Relaxed surfaces of GaSbO4 (Cmmm)

Miller indices refer to the conventional cell with roughly a = 6.4 Å, b = 6.6 Å, c = 3.1 Å. A slab's termination, or an adsorbate's site, needn't be the most stable one. Unless it was free, the lattice is the bulk crystal's, which may come from another functional.

A (100) slab (5 Ga, 20 O and 5 Sb atoms), relaxed in r2SCAN+rVV10:
30
Lattice="3.0665 0 0 0 6.5955 0 0 0 29.4954" pbc="T T F"
O 1.533 0 7.1
Ga 0 0 8.101
O 0 2.066 8.121
O 0 4.529 8.121
Sb 1.533 3.298 8.46
O 1.533 0 9.594
O 1.533 3.298 10.346
Sb 1.533 0 11.521
O 0 1.313 11.578
Ga 0 3.298 11.642
O 0 5.283 11.578
O 1.533 3.298 12.806
O 1.533 0 13.501
Ga 0 0 14.748
O 0 2.018 14.748
Sb 1.533 3.298 14.748
O 0 4.577 14.748
O 1.533 0 15.994
O 1.533 3.298 16.689
O 0 1.313 17.917
Ga 0 3.298 17.854
O 0 5.283 17.917
Sb 1.533 0 17.974
O 1.533 3.298 19.15
O 1.533 0 19.901
Sb 1.533 3.298 21.036
Ga 0 0 21.395
O 0 2.066 21.375
O 0 4.529 21.375
O 1.533 0 22.395

A (100) slab (7 Ga, 28 O and 7 Sb atoms), relaxed in r2SCAN+rVV10 with the first 8 atoms held:
42
Lattice="3.0665 0 0 0 6.5955 0 0 0 35.8697" pbc="T T F"
O 1.533 0 15.981
O 1.533 3.298 16.701
Sb 1.533 0 17.935
O 0 1.288 17.935
Ga 0 3.298 17.935
O 0 5.307 17.935
O 1.533 3.298 19.168
O 1.533 0 19.889
O 1.533 0 7.089
Ga 0 0 8.088
O 0 2.066 8.127
O 0 4.529 8.127
Sb 1.533 3.298 8.47
O 1.533 0 9.585
O 1.533 3.298 10.356
Sb 1.533 0 11.509
O 0 1.312 11.576
O 0 5.284 11.576
Ga 0 3.298 11.657
O 1.533 3.298 12.82
O 1.533 0 13.49
Ga 0 0 14.72
O 0 2.014 14.749
O 0 4.581 14.749
Sb 1.533 3.298 14.769
Ga 0 0 21.149
O 0 2.014 21.121
Sb 1.533 3.298 21.101
O 0 4.581 21.121
O 1.533 0 22.38
O 1.533 3.298 23.05
Ga 0 3.298 24.213
O 0 1.312 24.294
O 0 5.284 24.294
Sb 1.533 0 24.361
O 1.533 3.298 25.514
O 1.533 0 26.285
Sb 1.533 3.298 27.399
O 0 2.066 27.742
O 0 4.529 27.742
Ga 0 0 27.781
O 1.533 0 28.781
